Relaxed structures: Pd on CdZnTe2(110)

The contact is strained to fit the semiconductor's face, in one or more orientations, and the learned potential PET-MAD chose the terminations. DFT then relaxed each cell, with the semiconductor's middle held.

A periodic cell with two interfaces (Cd17Pd73Te39Zn21), relaxed in r2SCAN:
150
Lattice="4.4678 6.3763 0 -8.9355 6.3763 0 3.3589 -3.8456 39.7061" pbc="T T T"
Zn 0 0 1.117
Zn -4.468 6.376 1.117
Zn 0 6.376 1.117
Te -6.702 7.841 1.117
Te -2.234 7.841 1.117
Te 2.234 7.841 1.117
Cd -2.234 3.188 3.351
Cd 2.234 3.188 3.351
Te -4.468 4.912 3.351
Te 0 4.912 3.351
Cd -2.234 9.564 3.351
Te -4.468 11.288 3.351
Zn 0 0 5.585
Te -2.234 1.465 5.585
Zn -4.468 6.376 5.585
Zn 0 6.376 5.585
Te -6.702 7.841 5.585
Te -2.234 7.841 5.585
Te 0.011 4.842 7.731
Cd -2.278 3.194 7.829
Te -4.485 4.931 7.832
Te 4.474 4.902 7.79
Cd -2.227 9.546 7.842
Cd 2.273 3.114 7.909
Zn 0.01 0.138 9.906
Zn -0.012 6.286 9.949
Te -2.315 1.45 10.039
Zn -4.476 6.33 10.119
Te -2.238 7.82 10.097
Te 2.291 1.482 10.228
Te -0.024 4.23 11.76
Te 4.128 5.051 12.134
Te -4.261 4.731 12.321
Cd -2.25 9.64 12.281
Pd 2.243 2.946 12.528
Cd -2.076 2.342 12.798
Pd 1.654 5.791 13.126
Pd 0.546 0.797 13.423
Te -0.8 6.891 13.704
Te -4.463 8.423 13.975
Zn -6.054 6.147 14.08
Pd -1.117 4.348 14.603
Pd -3.425 5.957 14.647
Pd -3.401 10.877 14.566
Pd -0.964 9.398 14.773
Te 1.111 2.882 15.04
Pd 1.283 7.795 14.999
Zn 3.394 6.081 15.108
Pd 3.441 3.562 16.106
Pd 1.278 0.44 16.16
Pd 1.221 5.24 16.198
Pd -3.2 8.429 16.224
Pd -1.013 2.061 16.294
Zn -3.225 3.694 16.308
Pd -5.477 5.205 16.322
Pd -1.027 6.804 16.259
Pd 3.503 1.219 17.638
Pd -1.032 4.421 17.607
Pd 5.685 4.412 17.567
Pd -3.252 5.996 17.595
Pd -0.959 9.2 17.625
Pd 1.255 2.824 17.716
Pd 3.468 5.99 17.655
Pd 1.244 7.611 17.685
Pd 1.238 0.402 19.003
Pd -3.222 3.626 19.029
Pd 3.502 3.619 19.012
Pd -1.01 6.797 19.015
Pd -3.213 8.398 19.033
Pd -0.996 2.018 19.068
Pd -5.47 5.201 19.058
Pd 1.238 5.212 19.054
Pd 3.479 1.222 20.422
Pd 1.249 2.812 20.434
Pd -0.989 4.415 20.427
Pd 5.711 4.406 20.417
Pd -3.221 6.004 20.429
Pd 3.474 6.003 20.442
Pd 1.237 7.6 20.448
Pd -0.984 9.193 20.433
Pd 1.242 0.433 21.807
Pd -1.002 2.029 21.839
Pd -3.226 3.616 21.85
Pd 3.467 3.613 21.82
Pd -5.444 5.209 21.838
Pd -0.979 6.8 21.821
Pd -3.221 8.39 21.833
Pd 1.241 5.202 21.852
Pd 3.478 1.219 23.209
Pd 1.226 2.801 23.228
Pd -1.001 4.41 23.24
Pd 5.714 4.415 23.171
Pd -3.218 6.019 23.236
Pd 3.479 6.026 23.231
Pd 1.245 7.605 23.234
Pd -0.994 9.186 23.249
Pd -0.996 2.017 24.646
Pd -3.233 3.605 24.648
Pd 3.445 3.586 24.597
Pd 1.238 5.209 24.62
Pd -0.992 6.822 24.597
Pd 1.271 0.456 24.658
Pd -5.437 5.236 24.663
Pd -3.245 8.376 24.703
Te 5.691 4.433 25.832
Zn 3.493 1.202 25.885
Pd 1.282 2.708 26.087
Pd 3.567 5.99 26.145
Pd -3.232 6.052 26.067
Pd 1.219 7.585 26.15
Pd -0.969 4.411 26.182
Pd -1.128 9.291 26.259
Zn -1.079 6.892 27.112
Zn -0.919 1.966 27.225
Te -3.331 3.71 27.335
Te 1.406 5.021 27.274
Pd 3.685 3.378 27.433
Pd 3.517 -0.864 27.702
Pd 1.167 0.569 27.897
Pd -3.156 8.109 28.028
Cd 1.306 -1.971 29.018
Te 3.315 1.444 29.249
Cd -3.515 5.73 29.676
Te -0.8 1.026 29.779
Te -1.204 7.395 29.87
Cd 1.268 6.045 30.007
Te 5.576 4.023 31.836
Zn 3.391 2.522 31.892
Zn -1.068 2.562 31.892
Te -3.365 3.989 31.868
Te 1.169 3.995 31.896
Zn -1.163 8.982 32.004
Cd 1.125 -0.657 34.121
Te -1.109 1.066 34.121
Te 3.359 1.066 34.121
Cd -3.343 5.719 34.121
Cd 1.125 5.719 34.121
Te -1.109 7.442 34.121
Zn -1.109 2.531 36.355
Zn 3.359 2.531 36.355
Te -3.343 3.995 36.355
Te 1.125 3.995 36.355
Te 5.593 3.995 36.355
Zn -1.109 8.907 36.355
Cd 1.125 -0.657 38.589
Te -1.109 1.066 38.589
Te 3.359 1.066 38.589
Cd -3.343 5.719 38.589
Cd 1.125 5.719 38.589
Te -1.109 7.442 38.589

A periodic cell with two interfaces (Cd18Pd84Te40Zn21), relaxed in r2SCAN:
163
Lattice="4.4678 6.3763 0 -8.9355 6.3763 0 -0.1927 -1.3331 42.2371" pbc="T T T"
Zn 0 0 1.117
Zn -4.468 6.376 1.117
Zn 0 6.376 1.117
Te -6.702 7.841 1.117
Te -2.234 7.841 1.117
Te 2.234 7.841 1.117
Cd -2.234 3.188 3.351
Cd 2.234 3.188 3.351
Te -4.468 4.912 3.351
Te 0 4.912 3.351
Cd -2.234 9.564 3.351
Te -4.468 11.288 3.351
Zn 0 0 5.585
Te -2.234 1.465 5.585
Zn -4.468 6.376 5.585
Zn 0 6.376 5.585
Te -6.702 7.841 5.585
Te -2.234 7.841 5.585
Te -4.496 4.819 7.73
Te 0.064 4.865 7.737
Te -4.493 11.269 7.801
Cd 2.257 3.064 7.938
Cd -2.201 3.182 7.862
Cd -2.273 9.519 7.884
Zn 0.015 0.461 9.556
Zn 0.088 6.53 9.768
Zn -4.651 6.278 9.91
Te -2.327 7.644 10.027
Te -2.207 1.648 10.249
Te -6.687 7.916 10.291
Te -5.089 4.559 12.048
Te 0.488 5.137 12.086
Cd -1.951 7.827 12.819
Pd 2.087 7.029 13.142
Cd -1.821 3.786 13.182
Te 0.089 1.417 13.706
Pd -4.205 2.694 13.757
Pd 1.8 3.657 13.8
Pd -3.543 5.73 13.891
Pd -4.66 11.502 13.892
Te -4.551 8.819 13.957
Zn -6.417 5.435 14.143
Pd -0.496 6.114 14.333
Pd -1.732 2.289 15.609
Cd 2.171 5.821 15.6
Pd -5.236 7.043 15.843
Pd -2.555 7.482 15.77
Pd -2.999 10.18 15.778
Pd -4.813 4.356 15.92
Pd -7.919 6.669 15.852
Zn -2.225 4.903 16.08
Pd -5.685 9.753 16.084
Zn 0.742 2.912 16.158
Te -0.036 8.103 16.166
Pd -0.77 3.832 17.929
Pd -6.442 5.462 17.884
Pd -0.458 1.177 17.961
Pd -3.327 3.326 17.991
Pd -3.815 5.972 17.969
Pd -1.197 6.448 17.981
Pd 1.445 7.024 17.977
Pd -6.768 8.104 18.017
Pd -4.128 8.607 17.988
Pd -1.549 9.18 18.012
Pd 1.778 4.416 18.053
Te -4.52 11.28 18.175
Pd -4.898 4.385 20.049
Pd -1.907 2.269 20.079
Pd 0.672 2.796 20.1
Pd -2.302 4.912 20.059
Pd 0.283 5.432 20.091
Pd 2.891 5.998 20.117
Pd -7.868 6.552 20.114
Pd -5.27 7.023 20.088
Pd -2.67 7.561 20.081
Pd -0.054 8.089 20.083
Pd -5.668 9.663 20.135
Pd -3.029 10.231 20.107
Pd -3.399 3.304 22.14
Pd -3.793 5.968 22.144
Pd -1.558 9.174 22.139
Pd -0.437 1.195 22.204
Pd -0.792 3.839 22.17
Pd 1.795 4.379 22.207
Pd -6.41 5.46 22.169
Pd -1.172 6.497 22.154
Pd 1.437 7.024 22.171
Pd -6.779 8.111 22.201
Pd -4.177 8.639 22.173
Pd -4.544 11.297 22.212
Pd -4.89 4.411 24.182
Pd -2.286 4.904 24.217
Pd -2.715 7.554 24.169
Pd -0.034 8.073 24.188
Pd -1.902 2.27 24.261
Pd 0.699 2.79 24.349
Pd 0.303 5.408 24.283
Pd 2.893 5.977 24.289
Pd -7.885 6.525 24.301
Pd -5.306 7.061 24.251
Pd -5.65 9.689 24.323
Pd -3.072 10.241 24.26
Te -1.476 9.186 26.123
Pd -3.423 3.293 26.338
Pd -3.809 5.933 26.272
Pd -1.275 6.569 26.276
Pd -0.42 1.254 26.373
Pd -0.868 3.903 26.409
Pd -6.414 5.404 26.409
Pd 1.35 7.041 26.363
Pd -6.673 8.127 26.438
Pd -4.523 11.277 26.362
Pd 1.763 4.362 26.462
Pd -3.999 8.659 26.524
Zn 0.628 2.829 28.22
Te 2.979 5.973 28.19
Te -5.076 6.957 28.281
Pd -2.48 4.9 28.423
Pd -2.079 2.183 28.521
Pd -5.196 3.87 28.476
Zn -3.342 10.353 28.463
Pd -7.695 6.642 28.619
Te -0.347 6.433 28.656
Pd -2.655 7.826 29.038
Pd -6.139 8.817 29.906
Pd 1.264 4.745 30.012
Pd -0.075 8.353 30.337
Pd 4.092 5.182 30.36
Pd -0.087 1.799 30.474
Pd -4.319 5.693 30.454
Zn -2.452 3.527 30.62
Pd -6.833 3.954 30.801
Pd -1.32 5.766 30.988
Cd -2.383 0.643 31.442
Cd -6.933 6.622 31.395
Cd -2.815 7.812 31.809
Te -0.081 3.743 32.167
Te -4.81 9.788 32.245
Te -4.636 3.801 32.289
Te -6.938 6.56 34.327
Te 2.077 6.574 34.316
Te -2.393 6.563 34.375
Zn -4.671 11.418 34.443
Zn -0.129 5.141 34.527
Zn -4.685 5.227 34.621
Cd -2.427 1.855 36.652
Te -4.66 3.579 36.652
Te -0.193 3.579 36.652
Cd -6.894 8.231 36.652
Cd -2.427 8.231 36.652
Te -4.66 9.955 36.652
Zn -4.66 5.043 38.886
Zn -0.193 5.043 38.886
Te -6.894 6.508 38.886
Te -2.427 6.508 38.886
Te 2.041 6.508 38.886
Zn -4.66 11.42 38.886
Cd -2.427 1.855 41.12
Te -4.66 3.579 41.12
Te -0.193 3.579 41.12
Cd -6.894 8.231 41.12
Cd -2.427 8.231 41.12
Te -4.66 9.955 41.12

A periodic cell with two interfaces (Cd18Pd79Te40Zn21), relaxed in r2SCAN:
158
Lattice="4.4678 6.3763 0 -8.9355 6.3763 0 3.1553 -0.7145 41.1136" pbc="T T T"
Zn -4.468 6.376 1.117
Zn 0 6.376 1.117
Zn 4.468 6.376 1.117
Te -6.702 7.841 1.117
Te -2.234 7.841 1.117
Te 2.234 7.841 1.117
Cd -2.234 3.188 3.351
Cd 2.234 3.188 3.351
Te -4.468 4.912 3.351
Te 0 4.912 3.351
Cd -2.234 9.564 3.351
Te -4.468 11.288 3.351
Zn -4.468 6.376 5.585
Zn 0 6.376 5.585
Zn 4.468 6.376 5.585
Te -6.702 7.841 5.585
Te -2.234 7.841 5.585
Te 2.234 7.841 5.585
Te -4.504 11.222 7.732
Te -0.013 4.9 7.805
Cd -2.211 9.597 7.801
Cd 2.186 3.125 7.874
Cd -2.274 3.19 7.867
Te -4.486 4.968 7.862
Zn 4.386 6.307 9.907
Zn -0.053 6.404 9.989
Te -2.307 7.839 10.018
Te 2.214 7.844 10.129
Zn -4.567 6.429 10.188
Te -6.837 7.852 10.155
Pd -2.379 9.781 11.797
Te -4.244 4.356 12.032
Pd 1.69 3.301 12.057
Te 4.129 4.7 12.073
Te -0.179 5.138 12.352
Cd -0.929 2.089 12.654
Pd -4.481 6.82 13.095
Zn -6.446 5.188 13.448
Cd -1.851 7.577 13.361
Pd 2.038 5.832 13.631
Pd -2.33 4.745 13.988
Pd 4.726 6.422 14.033
Te 2.337 1.72 14.1
Pd -3.406 9.582 14.374
Pd -0.418 9.83 14.653
Te 0.434 7.337 15.271
Cd -3.699 6.635 15.662
Te -1.084 3.105 15.819
Pd 1.655 3.699 15.751
Pd -6.469 5.93 15.809
Te 4.127 4.771 16.043
Pd 0.211 0.922 16.791
Pd -3.257 4.27 16.838
Pd -0.627 5.448 16.794
Pd 2.072 6.243 16.942
Pd -3.72 8.955 17.036
Zn -1.311 9.984 17.081
Zn 2.681 1.738 17.271
Pd -0.079 7.855 17.916
Pd -1.984 2.242 18.172
Pd 0.528 3.209 18.249
Pd -5.108 5.935 18.153
Pd -2.577 6.823 18.169
Pd -3.24 11.43 18.207
Pd 3.074 4.066 18.317
Pd -1.603 4.642 19.334
Pd -4.141 3.722 19.381
Pd 0.931 5.617 19.371
Pd 3.55 6.495 19.416
Pd -2.194 9.198 19.404
Pd 1.624 1.02 19.461
Pd -4.737 8.273 19.483
Pd -0.527 2.472 20.644
Pd -3.686 6.098 20.623
Pd -1.142 7.028 20.571
Pd 1.386 7.939 20.586
Pd -1.771 11.575 20.626
Pd 2.023 3.4 20.671
Pd 4.611 4.294 20.654
Pd -2.651 3.921 21.823
Pd -0.117 4.85 21.816
Pd 2.439 5.764 21.829
Pd -0.73 9.388 21.841
Pd 5.011 6.638 21.882
Pd -5.836 7.561 21.874
Pd -3.267 8.466 21.874
Pd 2.88 8.102 23.039
Pd 0.963 2.654 23.053
Pd 3.526 3.559 23.057
Pd -4.761 5.38 23.056
Pd -2.223 6.288 23.075
Pd 0.311 7.206 23.063
Pd -2.836 10.827 23.083
Pd 2.031 0.438 24.301
Pd -1.161 4.126 24.257
Pd 1.375 5.039 24.271
Pd 3.931 5.889 24.302
Pd -4.33 7.712 24.297
Pd -1.782 8.633 24.329
Pd 0.718 9.586 24.263
Pd -0.08 1.9 25.449
Pd 2.484 2.849 25.451
Pd 1.846 7.419 25.481
Pd -3.912 10.088 25.497
Pd -1.359 11.024 25.52
Pd -3.279 5.587 25.615
Pd -0.709 6.481 25.573
Te -2.229 3.467 26.64
Pd 0.268 4.268 26.811
Pd 2.821 5.174 26.753
Pd 5.359 6.064 26.762
Pd -5.396 7.037 26.753
Pd -2.711 7.992 26.793
Pd -0.165 8.875 26.876
Zn 0.829 6.647 27.665
Zn -2.425 10.389 27.725
Te 1.472 2.061 27.776
Pd 4.049 3.087 28.044
Pd 3.218 7.568 28.086
Pd -4.474 4.902 28.179
Pd -1.422 5.863 28.534
Zn 4.098 5.386 29.034
Te -3.66 7.229 29.021
Pd 2.14 -0.207 29.261
Pd -2.795 3.145 29.346
Pd 1.506 4.712 29.296
Pd -1.31 8.682 29.363
Cd 0.818 7.184 30.352
Cd -0.318 1.534 30.589
Te -0.896 4.395 30.752
Te -1.058 10.825 30.88
Te 2.937 3.695 31.328
Pd 4.986 5.373 31.431
Cd -3.287 9.038 31.371
Te 1.029 0.923 33.205
Te 1.029 7.129 33.222
Zn -1.141 5.597 33.25
Zn 3.216 5.599 33.291
Te -3.403 7.052 33.334
Zn -5.745 5.746 33.353
Cd 0.921 2.474 35.529
Te -1.313 4.197 35.529
Te 3.155 4.197 35.529
Cd 0.921 8.85 35.529
Cd -3.546 8.85 35.529
Te -1.313 10.574 35.529
Zn -5.78 5.662 37.763
Zn -1.313 5.662 37.763
Zn 3.155 5.662 37.763
Te -3.546 7.126 37.763
Te 0.921 7.126 37.763
Te 5.389 7.126 37.763
Cd 0.921 2.474 39.997
Te -1.313 4.197 39.997
Te 3.155 4.197 39.997
Cd 0.921 8.85 39.997
Cd -3.546 8.85 39.997
Te -1.313 10.574 39.997

A periodic cell with two interfaces (Cd24Pd96Te51Zn29), relaxed in r2SCAN:
200
Lattice="-8.9355 0 0 -4.4678 -12.7527 0 -0.5357 -1.426 39.6086" pbc="T T T"
Zn -13.403 -12.753 1.117
Zn -8.936 -12.753 1.117
Te -11.169 -11.288 1.117
Te -6.702 -11.288 1.117
Zn -8.935 -6.376 1.117
Zn -4.468 -6.376 1.117
Te -6.702 -4.912 1.117
Te -2.234 -4.912 1.117
Cd -11.169 -9.565 3.351
Cd -6.702 -9.565 3.351
Te -8.936 -7.841 3.351
Te -4.468 -7.841 3.351
Cd -6.702 -3.188 3.351
Cd -2.234 -3.188 3.351
Te -8.935 -1.464 3.351
Te -4.468 -1.464 3.351
Zn -13.403 -12.753 5.585
Zn -8.936 -12.753 5.585
Te -11.169 -11.288 5.585
Te -6.702 -11.288 5.585
Zn -8.935 -6.376 5.585
Zn -4.468 -6.376 5.585
Te -6.702 -4.912 5.585
Te -2.234 -4.912 5.585
Te -4.446 -7.929 7.686
Te -8.96 -1.558 7.696
Te -8.89 -7.848 7.828
Te -4.486 -1.454 7.78
Cd -11.104 -9.573 7.858
Cd -6.703 -9.624 7.887
Cd -6.681 -3.201 7.85
Cd -2.289 -3.235 7.91
Zn -4.261 -6.345 9.754
Zn -4.539 -12.889 9.906
Zn -9.119 -12.765 10.047
Zn -8.795 -6.331 10.018
Te -6.771 -11.415 10.094
Te -11.377 -11.248 10.146
Te -6.518 -4.941 10.07
Te -2.094 -4.899 10.237
Te -4.231 -1.956 11.848
Te -4.003 -7.995 11.88
Te -8.363 -1.724 11.946
Pd -10.589 -12.845 12.321
Te -8.23 -7.684 12.398
Cd -6.131 -9.992 12.564
Pd -12.217 -10.443 12.78
Cd -9.547 -10.305 12.793
Pd -7.782 -12.349 12.941
Cd -6.355 -4.053 12.864
Cd -3.022 -5.213 13.114
Zn -1.861 -2.038 13.187
Pd -5.009 -12.528 13.332
Pd -10.776 -7.812 13.409
Pd -5.803 -6.742 13.36
Pd -11.264 -12.165 14.932
Pd -8.688 -8.344 15.031
Pd -7.477 -5.515 15.112
Pd -4.818 -4.432 15.112
Pd -5.471 -10.44 15.163
Pd -3.758 -6.926 15.234
Pd -2.122 -3.721 15.17
Pd -2.723 -1.016 15.318
Te -8.01 -11.192 15.399
Te -11.828 -9.567 15.386
Zn -10.061 -6.154 15.416
Te -8.535 -3.112 15.385
Te -5.349 -1.828 15.506
Zn -6.249 -7.857 15.577
Zn -4.667 -12.907 15.722
Pd -9.938 -10.34 17.144
Pd -10.801 -7.798 17.212
Pd -6.497 -3.654 17.225
Pd -7.288 -1.069 17.246
Pd -9.078 -12.891 17.317
Pd -7.243 -9.502 17.287
Pd -4.575 -8.67 17.318
Pd -8.151 -7 17.341
Pd -5.535 -6.127 17.279
Pd -2.926 -5.324 17.286
Pd -9.212 -4.589 17.338
Pd -3.741 -2.793 17.32
Pd -1.067 -1.959 17.319
Pd -6.368 -12.085 17.416
Pd -12.606 -11.232 17.352
Pd -4.576 -12.969 19.28
Pd -10.841 -12.089 19.278
Pd -8.198 -11.225 19.29
Pd -5.464 -10.38 19.317
Pd -11.687 -9.518 19.292
Pd -9.058 -8.696 19.274
Pd -6.379 -7.851 19.294
Pd -3.726 -6.995 19.301
Pd -10.021 -6.184 19.308
Pd -7.316 -5.313 19.307
Pd -4.675 -4.461 19.297
Pd -2.001 -3.64 19.315
Pd -8.22 -2.786 19.277
Pd -5.544 -1.907 19.291
Pd -2.835 -1.07 19.31
Pd -6.385 -12.101 21.236
Pd -12.61 -11.255 21.249
Pd -9.091 -12.953 21.263
Pd -9.946 -10.377 21.267
Pd -7.276 -9.534 21.268
Pd -4.585 -8.695 21.262
Pd -10.852 -7.845 21.29
Pd -8.203 -7.008 21.272
Pd -5.537 -6.154 21.291
Pd -2.865 -5.316 21.286
Pd -9.113 -4.475 21.274
Pd -6.443 -3.617 21.276
Pd -3.763 -2.76 21.277
Pd -1.051 -1.92 21.259
Pd -7.296 -1.077 21.261
Pd -4.587 -12.953 23.207
Pd -10.842 -12.113 23.216
Pd -8.174 -11.223 23.219
Pd -5.481 -10.417 23.206
Pd -11.724 -9.527 23.232
Pd -3.743 -7.017 23.244
Pd -1.965 -3.6 23.237
Pd -2.83 -1.024 23.215
Pd -9.055 -8.666 23.285
Pd -6.41 -7.877 23.254
Pd -9.998 -6.161 23.273
Pd -7.323 -5.325 23.264
Pd -4.633 -4.445 23.276
Pd -8.228 -2.793 23.265
Pd -5.541 -1.95 23.256
Pd -9.1 -12.924 25.182
Pd -6.317 -12.019 25.24
Pd -12.564 -11.216 25.183
Pd -9.966 -10.387 25.221
Pd -7.276 -9.569 25.235
Pd -5.471 -6.239 25.187
Pd -2.897 -5.272 25.23
Pd -1.062 -1.854 25.208
Pd -7.3 -1.083 25.197
Pd -4.636 -8.808 25.258
Pd -10.926 -7.884 25.289
Pd -9.129 -4.465 25.266
Pd -3.756 -2.736 25.28
Pd -8.198 -7.019 25.373
Pd -6.435 -3.656 25.356
Zn -13.326 -12.861 26.91
Zn -8.315 -2.696 26.89
Te -7.326 -13.627 27.003
Zn -9.053 -8.792 26.975
Zn -3.937 -7.139 27.009
Zn -5.625 -1.885 26.977
Te -10.282 -6.077 27.13
Pd -10.84 -12.186 27.162
Te -6.94 -5.503 27.204
Pd -8.269 -11.189 27.315
Pd -5.39 -10.614 27.414
Pd -6.424 -8.051 27.377
Pd -4.486 -4.544 27.368
Pd -1.886 -3.465 27.361
Pd -11.684 -9.473 27.452
Cd -12.316 -11.499 29.247
Te -4.846 -8.829 29.392
Te -9.648 -9.618 29.511
Cd -6.993 -10.859 29.632
Cd -2.874 -4.601 29.623
Te -9.439 -2.76 29.608
Te -5.11 -2.776 29.59
Cd -7.293 -4.457 30
Zn -9.492 -7.992 31.647
Te -11.754 -12.657 31.75
Te -7.225 -12.669 31.771
Te -2.699 -6.345 31.767
Zn -5.022 -1.339 31.847
Zn -4.949 -7.741 31.873
Te -7.271 -6.467 31.851
Zn -0.547 -1.361 31.891
Cd -11.705 -10.991 34.024
Cd -7.237 -10.991 34.024
Te -9.471 -9.267 34.024
Te -5.004 -9.267 34.024
Cd -7.237 -4.614 34.024
Cd -2.77 -4.614 34.024
Te -9.471 -2.89 34.024
Te -5.004 -2.89 34.024
Te -11.705 -12.714 36.258
Te -7.237 -12.714 36.258
Zn -9.471 -7.802 36.258
Zn -5.004 -7.802 36.258
Te -7.237 -6.338 36.258
Te -2.77 -6.338 36.258
Zn -5.004 -1.426 36.258
Zn -0.536 -1.426 36.258
Cd -11.705 -10.991 38.492
Cd -7.237 -10.991 38.492
Te -9.471 -9.267 38.492
Te -5.004 -9.267 38.492
Cd -7.237 -4.614 38.492
Cd -2.77 -4.614 38.492
Te -9.471 -2.89 38.492
Te -5.004 -2.89 38.492
